Relaxed point defects in Mg8ZnN6 (P63/mcm)

Each is one defect in a periodic cell, named by the atoms that it adds and removes. Nearby atoms may have rearranged, and its site needn't be the most stable one. Unless it was free, the lattice is the bulk crystal's, which may come from another functional.

Cu in place of one Mg atom (CuMg47N36Zn6, charge -1), relaxed in r2SCAN:
90
Lattice="8.9121 5.1454 0 0 10.2908 0 0 0 12.1677" pbc="T T T"
N 0.019 3.436 0.004
N 0.019 6.855 0.018
N 5.958 10.292 0.004
Mg 2.037 3.47 0.925
Mg 2.042 6.829 0.928
Mg 4.976 8.573 0.923
Mg 4.979 12.014 0.92
Mg 4.955 5.149 0.976
Mg 7.952 6.83 0.972
Mg 7.912 10.289 0.958
Mg 7.951 13.758 0.973
Cu 1.377 10.282 1.253
Mg 2.937 11.951 2.848
Mg 2.938 8.631 2.858
Mg 0.019 3.432 3.011
N 2.01 3.434 3.007
Zn 2.974 5.147 3.032
N 4.947 5.148 3.046
Mg 0.02 6.859 2.994
N 2.009 6.862 3.011
N 4.933 8.605 3.01
Zn 5.943 10.292 2.992
N 7.915 10.293 3.031
N 4.931 11.983 3.006
Zn 8.827 5.146 3.146
Mg 5.924 6.881 3.06
N 7.906 6.877 3.062
N 1.906 10.294 3.135
Mg 5.923 13.702 3.056
N 7.905 13.708 3.062
Mg 2.019 3.417 5.083
Mg 4.933 5.147 5.118
Mg 2.014 6.876 5.085
Mg 7.939 6.871 5.132
Mg 4.919 8.629 5.091
Mg 1.974 10.295 5.141
Mg 7.898 10.296 5.097
Mg 4.918 11.958 5.087
Mg 7.939 13.711 5.132
N 0.007 3.432 6.08
N 2.976 5.145 6.059
N 0.007 6.859 6.091
N 5.941 6.871 6.077
N 2.974 8.579 6.118
N 0.002 10.29 6.096
N 5.93 10.292 6.074
N 2.975 12.003 6.117
N 5.941 13.71 6.076
Mg 3.952 3.441 7.046
Mg 1.02 5.138 7.033
Mg 6.975 5.142 7.043
Mg 3.951 6.845 7.045
Mg 0.998 1.689 7.083
Mg 1 8.6 7.083
Mg 6.908 8.622 7.056
Mg 3.978 10.29 7.103
Mg 6.904 11.957 7.055
N 3.979 3.459 9.101
N 1.011 5.14 9.119
Zn 2.973 5.144 9.095
N 6.962 5.14 9.108
N 3.979 6.826 9.101
Mg 0.012 6.866 9.138
Mg 5.962 6.858 9.101
N 6.931 8.593 9.13
N 6.932 11.98 9.13
Mg 5.962 13.718 9.104
N 1.002 1.694 9.159
Mg 2.995 1.736 9.212
Mg 0.012 3.417 9.164
N 1.003 8.582 9.158
Mg 2.996 8.555 9.208
Zn 0.02 10.285 9.164
N 3.961 10.289 9.181
Zn 5.914 10.289 9.213
Mg 3.993 3.496 11.174
Mg 1.039 5.147 11.194
Mg 6.958 5.144 11.182
Mg 3.993 6.793 11.174
Mg 6.936 8.585 11.205
Mg 6.942 11.992 11.206
Mg 1.062 1.647 11.262
Mg 1.059 8.632 11.26
Mg 3.855 10.29 11.313
N 3.054 1.841 12.075
N 3.005 5.147 12.15
N 8.856 5.147 12.082
N 3.058 8.451 12.08
N 5.977 6.844 12.158
N 5.978 13.739 12.162

Cu in place of one Mg atom (CuMg47N36Zn6, charge +1), loosely relaxed in r2SCAN:
90
Lattice="8.9121 5.1454 0 0 10.2908 0 0 0 12.1677" pbc="T T T"
N 0.006 0.01 0.01
N 5.942 3.436 0.032
N 2.96 5.136 0.016
N 5.945 6.864 0.006
N 2.967 8.567 0.02
N 5.947 10.282 0.003
N 8.906 11.995 0.008
Mg 1.948 3.423 0.933
Mg 4.924 5.162 0.949
Mg 1.963 6.824 0.943
Mg 7.972 6.907 0.935
Mg 4.977 8.59 0.946
Mg 7.914 10.241 0.937
Mg 1.962 10.303 0.944
Mg 4.961 11.985 0.95
Mg 7.945 13.752 0.951
Zn 0.029 0.043 3.03
N 1.952 3.389 3.033
Mg 5.94 3.444 3.001
Cu 0.071 3.535 3.036
Zn 2.962 5.165 3.027
N 4.92 5.156 3.036
N 1.961 6.819 3.028
N 8.02 6.962 3.036
Mg 2.961 8.558 2.989
N 4.959 8.601 3.028
N 7.879 10.191 3.044
N 1.966 10.284 3.029
Zn 5.917 10.303 3.032
N 4.98 12.002 3.036
N 7.932 13.781 3.035
Mg 5.966 6.89 3.07
Mg 2.999 11.976 3.072
Mg 8.881 12.004 3.074
Mg 1.94 3.437 5.134
Mg 4.924 5.14 5.122
Mg 1.991 6.842 5.112
Mg 7.993 6.914 5.136
Mg 4.944 8.606 5.11
Mg 1.962 10.269 5.113
Mg 4.981 11.995 5.123
Mg 7.922 13.766 5.119
Mg 7.909 10.216 5.152
N 2.962 5.14 6.049
N 5.946 6.868 6.019
N 2.969 11.997 6.037
N 8.908 12 6.016
N 0.004 0.008 6.054
N 5.941 3.435 6.081
N 2.964 8.566 6.074
N 5.936 10.281 6.065
N 0.007 3.424 6.186
Mg 3.927 3.443 7.043
Mg 6.963 5.172 7.039
Mg 3.945 6.831 7.043
Mg 0.967 8.593 7.047
Mg 3.984 10.295 7.05
Mg 6.934 11.965 7.039
Mg 1.001 1.661 7.065
Mg 1.021 5.156 7.054
Mg 6.888 8.587 7.06
Mg 8.91 8.569 9.044
N 0.992 1.689 9.113
N 3.954 3.441 9.12
Mg 5.944 3.432 9.085
N 1.007 5.147 9.108
Zn 2.971 5.141 9.117
N 6.948 5.146 9.121
N 3.949 6.842 9.117
N 0.977 8.582 9.118
Mg 2.966 8.573 9.101
N 6.911 8.581 9.107
N 3.976 10.283 9.12
Zn 5.941 10.291 9.118
N 6.923 11.988 9.12
Zn 8.91 15.433 9.118
Mg 5.935 6.855 9.151
Mg 2.979 12.003 9.153
Mg 8.909 12.002 9.155
Mg 0.967 1.692 11.161
Mg 3.953 3.455 11.199
Mg 1.018 5.118 11.162
Mg 6.964 5.147 11.204
Mg 3.926 6.836 11.193
Mg 0.984 8.603 11.192
Mg 6.916 8.596 11.154
Mg 3.994 10.274 11.191
Mg 6.913 11.982 11.203
N 8.907 8.579 12.084
N 2.971 11.999 12.154

Cu in place of one Mg atom (CuMg47N36Zn6, atomic moments summing to 0.9 μB), relaxed in r2SCAN:
90
Lattice="8.9121 5.1454 0 0 10.2908 0 0 0 12.1677" pbc="T T T"
N 8.906 5.164 0.001
N 5.938 10.28 0.004
N 3.056 8.438 0.121
N 8.909 8.578 0.123
N 5.946 13.707 0.135
Mg 1.941 6.738 0.936
Mg 5.081 8.515 0.939
Mg 2.06 3.402 0.977
Mg 4.93 5.218 0.975
Mg 7.868 6.812 0.965
Mg 7.895 10.376 0.963
Mg 4.875 11.907 0.98
Mg 8.042 13.692 0.961
Cu 1.781 10.672 1.127
Mg 2.954 8.615 2.589
Mg 8.907 8.593 2.846
Mg 5.95 13.713 2.828
N 4.949 5.139 3.042
Zn 2.976 5.16 3.042
Zn 8.857 5.18 3.025
N 2.003 6.877 3.006
N 7.911 6.876 3.044
N 4.934 8.597 3.01
N 1.937 10.304 3.031
Zn 5.939 10.281 3.021
N 7.906 10.309 3.038
N 4.95 11.992 3.047
N 7.951 13.741 3.039
N 1.98 3.46 3.05
Mg 0.023 6.86 3.228
Mg 2.966 1.744 3.251
Mg 5.921 6.871 3.256
Mg 1.916 3.516 5.121
Mg 4.927 5.051 5.11
Mg 2.094 6.914 5.079
Mg 8.002 6.889 5.121
Mg 4.853 8.664 5.08
Mg 1.954 10.184 5.12
Mg 7.887 10.22 5.109
Mg 5.044 12.013 5.12
Mg 7.879 13.78 5.121
N 5.938 6.861 5.943
N 0.006 6.868 5.95
N 2.968 11.997 5.951
N 2.974 5.151 6.074
N 0.005 10.287 6.079
N 5.935 10.292 6.082
N 2.97 8.581 6.214
N 8.908 8.583 6.209
N 5.946 13.715 6.207
Mg 4.023 6.789 7.045
Mg 6.821 8.569 7.047
Mg 1.05 1.636 7.056
Mg 3.874 3.408 7.057
Mg 6.967 5.219 7.056
Mg 1.021 5.262 7.053
Mg 0.911 8.552 7.089
Mg 3.99 10.361 7.081
Mg 7 11.925 7.076
Mg 0.002 3.436 8.892
Mg 5.946 13.711 8.932
Mg 2.99 8.55 8.961
N 0.984 1.705 9.125
N 3.958 3.422 9.128
Zn 2.971 5.133 9.11
N 6.952 5.131 9.123
N 1.003 5.152 9.121
N 3.976 6.821 9.109
N 6.927 8.584 9.114
Zn 0.009 10.283 9.148
N 6.936 11.988 9.143
N 1.009 8.594 9.172
N 3.967 10.273 9.162
Zn 5.93 10.291 9.161
Mg 5.96 6.853 9.309
Mg 2.972 11.991 9.343
Mg 0.016 6.88 9.413
Mg 0.906 1.72 11.196
Mg 4.019 3.493 11.194
Mg 1.029 5.025 11.183
Mg 6.963 5.06 11.193
Mg 3.901 6.823 11.18
Mg 7.002 8.641 11.175
Mg 6.828 12.012 11.207
Mg 1.15 8.703 11.276
Mg 3.911 10.161 11.27
N 2.952 1.719 12.037
N 5.975 6.83 12.032
N 0.009 6.853 12.036
N 2.982 5.098 12.159
